Relaxed structures from a DFT study of these cases:
- Ti on In's site with added H near the interface of amorphous HfO2 on amorphous In3GaZn2O8
- Ti on In's site near the interface of amorphous HfO2 on amorphous In3GaZn2O8

They can include metastable forms and reference structures, such as a clean host or a free molecule. Learned potentials proposed many of the starting structures, and made any amorphous part.

A periodic cell (Ga10HHf40In29O160TiZn20, charge +2), relaxed in r2SCAN:
261
Lattice="11 0 0 0 11 0 0 0 26.6804" pbc="T T T"
O 4.333 5.763 0.336
In 1.71 9.256 0.255
O 5.046 0.041 0.522
O 3.46 8.274 0.729
Ga 0.824 4.098 0.753
O 10.497 5.409 0.929
In 9.62 1.846 0.956
Zn 5.023 1.9 1.084
O 0.391 7.801 1.141
O 6.994 5.318 1.418
Zn 6.886 7.397 1.413
O 7.39 9.664 1.471
O 8.835 7.351 1.594
In 9.574 9.405 1.785
In 1.869 0.974 1.926
O 0.56 2.627 1.925
In 4.85 9.516 1.941
O 0.654 10.247 1.874
O 1.923 5.069 1.999
In 3.633 6.528 2.119
Zn 7.181 0.457 2.192
In 8.86 5.269 2.342
O 3.536 2.181 2.419
Zn 5.886 4.128 2.396
Ga 0.705 6.464 2.418
O 9.19 0.422 2.482
O 6.39 2.287 2.512
O 9.111 3.208 2.784
O 5.374 7.624 2.766
O 3.099 10.432 2.898
Zn 2.994 3.822 3.293
O 2.082 7.363 3.312
O 4.585 5.02 3.45
O 5.758 10.732 3.518
In 1.481 9.282 3.632
O 10.479 5.922 3.682
Zn 4.209 0.872 3.801
O 10.22 9.096 3.89
Zn 7.698 2.426 3.967
In 10.959 3.399 3.984
O 0.618 1.292 4.268
O 7.855 5.622 4.257
In 9.895 0.128 4.505
In 5.765 6.549 4.635
In 9.214 7.381 4.672
O 1.829 3.932 4.805
O 7.258 8.076 4.947
O 7.971 0.696 4.971
In 6.602 9.947 5.268
O 3.458 1.349 5.476
O 3.807 6.867 5.597
O 7.004 3.088 5.704
O 9.748 3.677 5.65
O 1.825 9.429 5.688
Ga 8.047 4.64 5.857
In 1.5 1.113 6.173
In 2.585 5.244 6.228
Ga 3.311 8.464 6.327
O 4.697 9.718 6.306
O 6.241 5.479 6.382
O 10.632 0.003 6.53
O 9.917 7.897 6.575
Ga 4.23 0.426 6.865
Zn 5.425 3.6 6.854
In 7.583 1.421 6.971
Zn 0.337 9.142 6.958
O 7.356 10.351 7.192
O 5.515 1.59 7.438
O 8.749 5.298 7.496
O 0.983 5.487 7.492
In 10.53 3.96 7.644
O 3.743 4.17 7.571
O 0.821 2.245 7.871
O 2.736 0.373 7.965
Ga 9.191 7.011 7.963
O 2.709 8.053 8.014
O 9.044 2.321 8.095
Zn 6.431 6.044 8.176
In 10.308 0.588 8.532
O 7.546 7.498 8.791
O 6.28 4.192 8.901
Zn 1.543 6.67 8.947
O 0.488 9.713 8.899
In 6.959 9.585 9.032
Zn 2.218 2.173 9.161
O 10.489 7.051 9.337
In 2.667 9.691 9.303
Zn 5.371 1.208 9.408
In 4.315 4.452 9.612
O 8.974 10.061 9.62
O 4.936 10.275 9.645
O 7.234 1.261 9.706
In 7.985 3.36 9.768
O 10.027 4.22 9.797
O 3.979 2.37 9.929
O 5.072 6.66 9.995
Ga 10.302 8.835 10.156
O 2.695 5.611 10.252
O 10.422 1.113 10.517
O 1.96 7.959 10.649
Ga 9.775 5.868 10.786
O 2.468 10.997 11.034
O 1.668 2.779 11.1
In 6.965 7.061 11.078
In 8.443 0.543 11.228
O 7.969 5.242 11.175
Ti 3.711 7.167 11.231
O 6.83 9.149 11.171
O 9.123 7.627 11.297
In 10.604 2.963 11.577
Ga 5.324 10.086 11.638
H 2.888 10.288 11.577
Zn 0.697 0.302 11.816
O 8.504 2.662 11.769
O 3.879 8.922 11.78
O 10.889 9.499 11.894
In 3.658 1.905 11.996
In 2.028 4.661 12.04
O 4.083 4.028 12.074
O 10.902 5.197 12.133
O 5.532 0.872 12.228
O 5.356 6.753 12.558
In 1.369 8.209 12.725
Zn 8.009 4.169 12.913
O 2.74 6.518 12.935
O 10.868 1.438 13.128
In 9.157 8.745 13.082
O 8.241 10.694 13.082
Ga 4.939 5.099 13.29
O 2.699 0.96 13.585
O 5.334 9.865 13.726
O 6.359 4.085 13.807
O 10.741 7.427 13.792
O 1.245 3.857 13.89
O 7.743 7.605 14.002
Zn 5.894 8.015 14.025
Hf 6.411 0.461 14.301
Hf 10.97 5.503 14.349
O 9.211 4.502 14.383
Zn 3.458 10.317 14.375
O 2.325 8.695 14.536
Zn 9.794 0.661 14.654
Hf 1.212 1.953 14.7
O 4.29 5.302 15.02
O 5.191 1.92 15.11
O 0.514 10.889 15.347
O 8.11 0.431 15.436
Hf 3.162 7.024 15.409
O 10.463 2.388 15.639
Zn 8.278 6.705 15.579
O 1.488 5.907 15.743
O 4.928 7.99 15.698
Hf 5.804 3.902 15.8
O 2.465 2.338 16.233
O 9.999 5.924 16.201
O 5.876 10.784 16.212
O 3.126 10.669 16.29
O 7.474 2.8 16.372
Hf 9.269 3.819 16.426
O 6.918 5.471 16.381
Hf 1.357 9.734 16.733
Hf 4.335 1.182 16.881
O 7.671 7.965 17.034
O 2.477 7.832 17.223
Hf 5.844 8.95 17.238
Hf 7.805 0.926 17.359
O 4.621 3.407 17.353
O 10.806 8.275 17.369
O 0.164 4.117 17.557
Hf 0.639 6.382 17.606
O 9.507 10.702 17.677
Hf 2.055 3.321 17.91
O 9.26 2.115 18.224
O 8.653 4.675 18.181
O 5.953 1.29 18.335
Hf 7.097 6.027 18.354
Hf 9.065 8.82 18.351
O 5.332 7.414 18.452
O 4.512 9.936 18.534
O 7.247 10.044 18.541
O 1.297 10.688 18.483
O 3.369 1.869 18.686
O 2.192 5.209 18.678
O 0.907 2.164 19.124
Hf 10.496 0.595 19.248
O 5.995 4.816 19.326
Hf 10.073 3.714 19.427
Hf 5.244 3.01 19.464
O 10.704 5.908 19.472
O 8.356 7.209 19.491
Hf 3.665 8.19 19.457
O 1.553 7.769 19.767
O 10.034 9.502 20.004
Hf 2.508 0.708 20.133
Hf 5.914 10.74 20.059
O 6.84 2.444 20.509
Hf 1.551 5.815 20.623
O 9.826 1.983 20.696
O 8.714 4.532 20.704
O 3.66 6.565 20.65
O 4.526 1.065 20.75
O 2.734 9.757 20.778
O 5.083 9.055 20.924
O 0.634 0.217 21.017
O 0.49 4.031 21.029
O 4.295 3.71 21.148
Hf 9.31 6.369 21.143
Hf 0.718 9.1 21.21
O 7.342 10.677 21.4
O 2.297 1.963 21.738
O 0.118 7.005 21.866
Hf 7.514 3.498 21.992
Hf 0.307 2.181 22.094
O 8.042 7.625 22.093
Hf 4.407 5.51 22.24
O 6.422 5.212 22.387
O 2.265 5.659 22.525
Hf 3.905 9.165 22.633
Hf 4.158 2.179 22.672
Hf 8.219 9.536 22.673
O 1.969 8.581 22.844
O 10.232 9.415 22.804
O 4.196 0.065 23.132
O 8.872 5.376 23.07
O 6.204 2.38 23.255
O 8.921 2.622 23.273
O 4.802 7.388 23.282
O 4.037 4.072 23.638
O 0.599 0.699 23.725
O 0.446 3.285 23.821
Hf 7.268 6.595 23.802
Hf 1.35 6.873 23.825
O 7.279 8.654 24.268
O 8.617 10.927 24.263
O 3.218 1.867 24.58
Hf 9.725 4.228 24.551
Hf 7.533 1.713 24.676
Hf 10.514 10.268 24.696
O 6.135 0.204 24.928
O 10.936 5.923 24.918
O 3.745 9.22 24.868
O 5.759 5.811 25.001
O 2.801 6.31 25.05
O 0.578 8.513 25.245
Hf 4.126 0.145 25.272
Hf 1.168 1.921 25.267
O 8.045 3.516 25.487
O 8.413 6.26 25.49
Hf 3.849 4.329 25.611
Hf 4.483 7.39 25.593
Hf 7.282 9.896 26.066
O 10.835 0.596 26.201
O 10.596 3.147 26.205
O 9.286 9.16 26.223
O 2.168 3.515 26.311
Zn 6.766 4.699 26.292
O 5.291 3.18 26.378
Hf 10.029 7.125 26.362
O 2.37 0.319 26.502
O 6.029 8.309 26.557
O 7.919 0.974 26.655

A periodic cell (Ga10HHf40In29O160TiZn20, charge +2), relaxed in r2SCAN:
261
Lattice="11 0 0 0 11 0 0 0 26.6804" pbc="T T T"
O 4.352 5.757 0.331
In 1.724 9.257 0.258
O 5.066 0.036 0.512
Ga 0.834 4.099 0.748
O 3.476 8.273 0.724
O 10.505 5.408 0.918
In 9.632 1.847 0.955
Zn 5.056 1.903 1.073
O 0.41 7.797 1.131
O 7.008 5.321 1.426
Zn 6.905 7.403 1.417
O 7.408 9.666 1.472
O 8.853 7.358 1.582
In 9.598 9.409 1.789
In 1.887 0.964 1.934
O 0.586 2.62 1.919
In 4.865 9.52 1.942
O 0.682 10.235 1.886
O 1.945 5.077 1.97
In 3.656 6.528 2.113
Zn 7.203 0.454 2.205
In 8.882 5.277 2.34
O 3.563 2.172 2.404
Zn 5.913 4.14 2.433
Ga 0.728 6.465 2.41
O 9.215 0.423 2.483
O 6.418 2.299 2.493
O 9.141 3.212 2.767
O 5.39 7.627 2.762
O 3.118 10.424 2.907
Zn 3.013 3.817 3.253
O 2.106 7.351 3.313
O 4.598 5.029 3.469
O 5.776 10.742 3.511
O 10.501 5.935 3.672
In 1.515 9.27 3.663
Zn 4.222 0.872 3.807
Zn 7.74 2.43 3.939
O 10.251 9.097 3.89
In 10.979 3.373 3.979
O 0.648 1.277 4.288
O 7.89 5.631 4.252
In 9.919 0.12 4.517
In 5.787 6.582 4.643
O 1.834 3.966 4.742
In 9.242 7.386 4.668
O 7.29 8.102 4.906
O 7.994 0.711 4.951
In 6.63 9.963 5.263
O 3.473 1.341 5.475
O 3.832 6.916 5.621
O 7.052 3.112 5.656
O 9.794 3.675 5.656
O 1.84 9.379 5.726
Ga 8.103 4.658 5.859
In 2.561 5.304 6.13
In 1.522 1.071 6.211
O 4.747 9.718 6.312
O 6.309 5.522 6.372
Ga 3.346 8.488 6.423
O 10.633 10.979 6.543
O 9.94 7.875 6.574
Zn 5.457 3.61 6.686
Ga 4.26 0.423 6.869
In 7.605 1.446 6.95
Zn 0.345 9.134 6.991
O 7.413 10.372 7.172
O 3.788 4.181 7.347
O 5.539 1.615 7.403
O 8.8 5.268 7.51
O 1.035 5.463 7.507
In 10.578 3.923 7.669
O 2.748 0.263 7.906
O 0.83 2.178 7.926
Ga 9.19 6.995 7.954
O 9.057 2.326 8.089
O 2.796 8.053 8.131
Zn 6.38 6.072 8.182
In 10.291 0.567 8.55
O 6.291 4.178 8.848
O 7.558 7.518 8.768
Zn 1.542 6.657 8.95
O 0.499 9.672 8.922
In 6.969 9.618 9.006
Zn 2.141 1.8 9.302
O 10.472 7.028 9.335
Zn 5.386 1.289 9.389
In 4.273 4.366 9.353
In 2.704 9.681 9.457
O 8.977 10.058 9.635
O 4.982 10.358 9.584
O 7.243 1.293 9.7
In 7.99 3.377 9.756
O 10.039 4.204 9.824
O 3.94 2.393 9.906
O 5.132 6.647 9.877
O 2.809 5.494 10.236
Ga 10.306 8.821 10.16
O 10.352 1.134 10.534
O 2.302 0.276 10.736
O 1.873 7.73 10.694
Ga 9.783 5.869 10.784
In 7.001 7.105 11.018
Ti 3.781 7.103 11.099
O 6.805 9.184 11.148
In 8.402 0.552 11.237
O 1.626 2.821 11.192
O 7.969 5.268 11.151
O 9.135 7.641 11.309
O 3.825 8.903 11.474
In 10.543 2.955 11.617
Ga 5.256 10.099 11.559
Zn 0.693 0.28 11.791
O 8.432 2.695 11.812
In 3.467 1.695 11.893
O 10.928 9.479 11.904
In 1.988 4.654 12.012
O 5.46 0.888 12.207
O 10.893 5.214 12.154
O 4.209 3.83 12.309
O 5.38 6.842 12.474
H 5.073 3.442 12.582
In 1.435 8.157 12.691
Zn 7.921 4.243 12.914
O 2.942 6.341 12.857
O 10.831 1.414 13.132
In 9.21 8.761 13.088
O 8.21 10.691 13.092
Ga 4.725 5.367 13.396
O 2.596 0.896 13.596
O 5.23 9.86 13.631
O 6.225 4.275 13.774
O 10.797 7.429 13.79
O 1.231 3.882 13.925
O 7.765 7.665 14.015
Zn 5.924 8.086 13.978
Hf 6.354 0.433 14.267
O 9.162 4.549 14.376
Hf 10.956 5.513 14.365
Zn 3.398 10.299 14.374
O 2.385 8.606 14.49
Zn 9.731 0.665 14.639
Hf 1.157 1.962 14.694
O 5.194 1.941 15.078
O 4.247 5.368 15.175
O 8.047 0.432 15.44
O 0.449 10.891 15.375
O 10.403 2.402 15.624
Zn 8.25 6.722 15.573
Hf 3.176 7.097 15.598
O 4.982 8.023 15.672
Hf 5.779 3.918 15.784
O 1.469 5.978 15.765
O 5.784 10.758 16.149
O 2.428 2.328 16.226
O 9.972 5.941 16.208
O 3.063 10.667 16.29
O 7.448 2.818 16.362
Hf 9.226 3.846 16.417
O 6.927 5.466 16.379
Hf 1.284 9.789 16.787
Hf 4.301 1.186 16.853
O 7.666 7.968 17.051
Hf 5.846 8.969 17.243
O 4.588 3.407 17.328
O 2.511 7.917 17.332
Hf 7.797 0.954 17.357
O 10.794 8.278 17.392
O 0.14 4.128 17.541
Hf 0.575 6.359 17.62
O 9.509 10.717 17.683
Hf 2.036 3.327 17.901
O 9.232 2.128 18.236
O 8.643 4.691 18.184
O 5.931 1.299 18.297
Hf 7.087 6.042 18.352
O 5.304 7.42 18.429
Hf 9.05 8.837 18.366
O 4.51 9.953 18.532
O 7.239 10.074 18.523
O 1.266 10.727 18.518
O 3.345 1.871 18.674
O 2.16 5.222 18.665
O 0.878 2.193 19.129
Hf 10.463 0.614 19.279
O 5.974 4.818 19.298
Hf 5.227 3.014 19.447
Hf 10.059 3.727 19.431
Hf 3.635 8.21 19.443
O 10.681 5.911 19.482
O 8.344 7.221 19.499
O 1.528 7.784 19.798
O 10.014 9.524 20.02
Hf 2.491 0.731 20.147
Hf 5.9 10.756 20.057
O 6.824 2.441 20.489
Hf 1.542 5.831 20.632
O 3.65 6.576 20.632
O 4.512 1.081 20.741
O 9.8 2.007 20.711
O 8.692 4.543 20.697
O 2.721 9.778 20.774
O 5.076 9.075 20.918
O 0.616 0.24 21.033
O 0.47 4.049 21.038
O 4.288 3.718 21.133
Hf 9.299 6.373 21.158
Hf 0.707 9.115 21.228
O 7.341 10.679 21.388
O 2.286 1.985 21.746
O 0.109 7.01 21.877
Hf 7.509 3.49 21.981
Hf 0.292 2.201 22.11
O 8.035 7.636 22.096
Hf 4.41 5.522 22.223
O 6.424 5.211 22.377
O 2.269 5.673 22.523
Hf 3.906 9.172 22.63
Hf 4.155 2.192 22.67
Hf 8.212 9.548 22.677
O 1.97 8.592 22.843
O 10.226 9.418 22.812
O 4.195 0.075 23.124
O 8.873 5.383 23.068
O 6.202 2.383 23.244
O 8.92 2.634 23.274
O 4.807 7.391 23.269
O 4.04 4.085 23.626
O 0.593 0.71 23.729
O 0.447 3.298 23.829
Hf 7.269 6.599 23.802
Hf 1.356 6.882 23.833
O 7.277 8.661 24.27
O 8.619 10.94 24.261
O 3.222 1.876 24.573
Hf 9.723 4.241 24.559
Hf 7.531 1.725 24.681
Hf 10.512 10.274 24.704
O 6.14 0.21 24.919
O 10.942 5.929 24.916
O 3.762 9.225 24.861
O 5.765 5.814 24.996
O 2.81 6.318 25.051
O 0.587 8.521 25.243
Hf 4.133 0.152 25.267
Hf 1.174 1.924 25.271
O 8.046 3.525 25.491
O 8.422 6.261 25.483
Hf 3.859 4.329 25.602
Hf 4.494 7.394 25.593
Hf 7.283 9.905 26.072
O 10.848 0.593 26.211
O 10.6 3.145 26.205
O 9.29 9.168 26.219
O 5.303 3.166 26.344
O 2.175 3.522 26.3
Zn 6.763 4.703 26.303
Hf 10.036 7.132 26.362
O 2.383 0.321 26.5
O 6.041 8.309 26.56
O 7.926 0.979 26.652

A periodic cell (Ga10HHf40In29O160TiZn20, charge +2), relaxed in r2SCAN:
261
Lattice="11 0 0 0 11 0 0 0 26.6804" pbc="T T T"
O 4.348 5.764 0.334
In 1.721 9.258 0.251
O 5.043 0.045 0.53
O 3.471 8.28 0.736
Ga 0.842 4.09 0.753
O 10.519 5.408 0.93
In 9.64 1.845 0.954
Zn 5.026 1.907 1.085
O 0.409 7.801 1.141
O 7.01 5.333 1.419
Zn 6.907 7.416 1.417
O 7.411 9.657 1.466
O 8.858 7.355 1.605
In 9.595 9.408 1.788
In 1.888 0.966 1.949
O 0.579 2.621 1.93
O 0.68 10.241 1.89
O 1.945 5.06 1.996
In 4.854 9.525 1.952
Zn 7.198 0.471 2.146
In 3.653 6.529 2.115
In 8.878 5.268 2.337
O 3.553 2.176 2.435
Zn 5.898 4.14 2.389
Ga 0.727 6.456 2.408
O 9.212 0.422 2.479
O 6.416 2.307 2.487
O 9.135 3.211 2.792
O 5.387 7.631 2.767
O 3.11 10.422 2.954
Zn 3.015 3.821 3.298
O 2.104 7.344 3.319
O 4.603 5.027 3.457
O 5.786 10.761 3.495
O 10.506 5.918 3.679
In 1.493 9.257 3.654
Zn 4.228 0.874 3.83
O 10.252 9.108 3.905
Zn 7.705 2.43 3.953
In 10.978 3.414 3.989
O 0.659 1.312 4.296
O 7.892 5.621 4.256
In 9.933 0.153 4.5
In 5.807 6.553 4.625
In 9.238 7.38 4.657
O 1.846 3.953 4.81
O 7.288 8.095 4.897
O 8.008 0.716 4.963
In 6.66 9.972 5.233
O 3.481 1.381 5.495
O 3.858 6.891 5.623
O 7.038 3.1 5.693
O 9.803 3.701 5.679
O 1.815 9.278 5.741
Ga 8.091 4.645 5.864
In 1.526 1.178 6.226
In 2.582 5.286 6.207
O 4.75 9.767 6.235
Ga 3.398 8.519 6.273
O 6.299 5.501 6.371
O 10.657 0.023 6.535
O 9.891 7.891 6.575
Zn 5.451 3.616 6.822
Ga 4.25 0.441 6.886
In 7.604 1.434 6.967
Zn 0.279 9.164 6.957
O 7.389 10.361 7.173
O 5.536 1.617 7.434
O 3.812 4.289 7.513
O 8.764 5.285 7.521
O 1.01 5.536 7.522
In 10.563 3.958 7.69
O 2.728 0.244 7.897
O 0.848 2.232 7.951
Ga 9.157 7.015 7.964
O 9.058 2.331 8.098
O 3.098 8.068 8.128
Zn 6.437 6.019 8.184
In 10.32 0.586 8.548
H 3.881 7.598 8.481
O 7.52 7.519 8.783
O 6.273 4.187 8.918
O 0.533 9.646 8.882
In 6.979 9.646 9.033
Zn 1.418 6.569 9.1
O 10.435 7.039 9.348
Zn 5.389 1.276 9.423
Zn 2.122 1.865 9.386
In 2.685 9.753 9.522
In 4.267 4.417 9.573
O 9.007 10.06 9.612
O 4.96 10.339 9.605
O 7.256 1.238 9.7
In 7.988 3.362 9.765
O 10.017 4.24 9.822
O 3.96 2.393 9.898
O 5.021 6.71 9.893
Ga 10.325 8.835 10.166
O 2.7 5.604 10.283
O 10.405 1.137 10.524
O 1.863 7.906 10.625
O 2.362 0.345 10.795
Ga 9.737 5.883 10.821
In 6.947 7.102 11.034
In 8.462 0.553 11.244
O 1.626 2.882 11.168
O 7.932 5.273 11.178
Ti 3.708 7.134 11.23
O 6.795 9.176 11.158
O 9.108 7.657 11.305
In 10.585 2.979 11.607
O 3.84 8.909 11.565
Ga 5.261 10.115 11.594
Zn 0.757 0.324 11.831
O 8.48 2.683 11.772
O 10.887 9.535 11.895
In 3.592 1.866 11.959
O 4.06 4.011 12.096
In 2.023 4.684 12.117
O 5.5 0.885 12.225
O 10.878 5.24 12.161
O 5.321 6.745 12.502
In 1.355 8.241 12.716
Zn 7.994 4.19 12.913
O 2.725 6.553 12.963
O 10.827 1.429 13.134
In 9.143 8.76 13.092
O 8.204 10.692 13.086
Ga 4.932 5.086 13.281
O 2.627 0.964 13.579
O 5.246 9.849 13.656
O 6.357 4.103 13.823
O 10.724 7.473 13.811
O 1.186 3.879 13.942
O 7.71 7.614 13.993
Zn 5.865 8.027 13.99
Hf 6.356 0.442 14.277
Zn 3.396 10.34 14.349
O 9.182 4.531 14.394
Hf 10.937 5.543 14.366
O 2.304 8.706 14.534
Zn 9.748 0.654 14.653
Hf 1.158 1.961 14.707
O 4.273 5.308 15.007
O 5.179 1.923 15.108
O 8.053 0.445 15.431
Hf 3.147 7.032 15.398
O 0.47 10.887 15.357
O 10.405 2.376 15.648
Zn 8.243 6.708 15.57
O 4.922 7.98 15.677
Hf 5.782 3.905 15.805
O 1.466 5.933 15.75
O 2.436 2.332 16.229
O 9.974 5.944 16.216
O 5.809 10.748 16.166
O 3.089 10.675 16.281
O 7.453 2.817 16.391
Hf 9.247 3.835 16.428
O 6.898 5.474 16.389
Hf 1.33 9.739 16.73
Hf 4.306 1.175 16.865
O 7.656 7.965 17.033
O 2.474 7.841 17.229
Hf 5.826 8.944 17.223
Hf 7.793 0.943 17.357
O 4.583 3.417 17.351
O 10.791 8.28 17.377
O 0.152 4.121 17.55
Hf 0.629 6.391 17.615
O 9.491 10.707 17.675
Hf 2.046 3.323 17.905
O 9.243 2.115 18.237
O 8.641 4.677 18.191
O 5.933 1.287 18.31
Hf 9.047 8.824 18.348
Hf 7.082 6.028 18.358
O 5.313 7.407 18.44
O 4.496 9.931 18.525
O 7.227 10.049 18.522
O 1.279 10.69 18.485
O 3.354 1.863 18.679
O 2.18 5.21 18.68
O 0.893 2.168 19.122
Hf 10.482 0.595 19.249
O 5.983 4.808 19.326
Hf 10.068 3.713 19.426
Hf 3.643 8.183 19.434
Hf 5.229 3.003 19.453
O 10.692 5.901 19.478
O 8.345 7.21 19.492
O 1.533 7.761 19.757
O 10.019 9.503 20.005
Hf 5.902 10.73 20.048
Hf 2.497 0.702 20.126
O 6.828 2.432 20.498
Hf 1.544 5.81 20.626
O 3.649 6.569 20.649
O 4.517 1.06 20.741
O 9.817 1.983 20.703
O 8.711 4.528 20.711
O 2.723 9.749 20.767
O 5.075 9.051 20.913
O 0.625 0.215 21.017
O 0.486 4.027 21.032
O 4.29 3.703 21.144
Hf 9.305 6.367 21.14
Hf 0.709 9.096 21.205
O 7.334 10.667 21.39
O 2.295 1.956 21.736
O 0.115 7.002 21.868
Hf 7.507 3.483 21.982
Hf 0.305 2.178 22.092
O 8.038 7.625 22.091
Hf 4.409 5.506 22.229
O 6.425 5.204 22.384
O 2.266 5.653 22.526
Hf 3.903 9.158 22.621
Hf 4.156 2.171 22.666
Hf 8.216 9.536 22.668
O 1.966 8.579 22.838
O 10.229 9.414 22.803
O 4.204 0.056 23.128
O 8.878 5.381 23.076
O 6.203 2.371 23.255
O 8.914 2.621 23.275
O 4.801 7.385 23.277
O 4.041 4.067 23.633
O 0.603 0.694 23.726
O 0.446 3.278 23.822
Hf 7.274 6.59 23.8
Hf 1.357 6.871 23.824
O 7.283 8.651 24.266
O 8.617 10.926 24.265
Hf 9.729 4.225 24.549
O 3.22 1.856 24.573
Hf 7.531 1.716 24.681
Hf 10.517 10.264 24.692
O 6.139 0.201 24.938
O 10.943 5.92 24.917
O 3.743 9.217 24.868
O 5.765 5.81 24.996
O 2.808 6.31 25.053
O 0.585 8.511 25.244
Hf 4.131 0.139 25.271
Hf 1.176 1.915 25.267
O 8.054 3.515 25.496
O 8.419 6.265 25.496
Hf 3.86 4.331 25.604
Hf 4.491 7.392 25.59
Hf 7.294 9.887 26.06
O 10.844 0.588 26.202
O 10.608 3.145 26.208
O 9.298 9.156 26.222
O 2.181 3.512 26.304
Zn 6.776 4.708 26.294
O 5.3 3.18 26.372
Hf 10.043 7.123 26.36
O 2.38 0.321 26.512
O 6.038 8.309 26.554
O 7.926 0.972 26.664
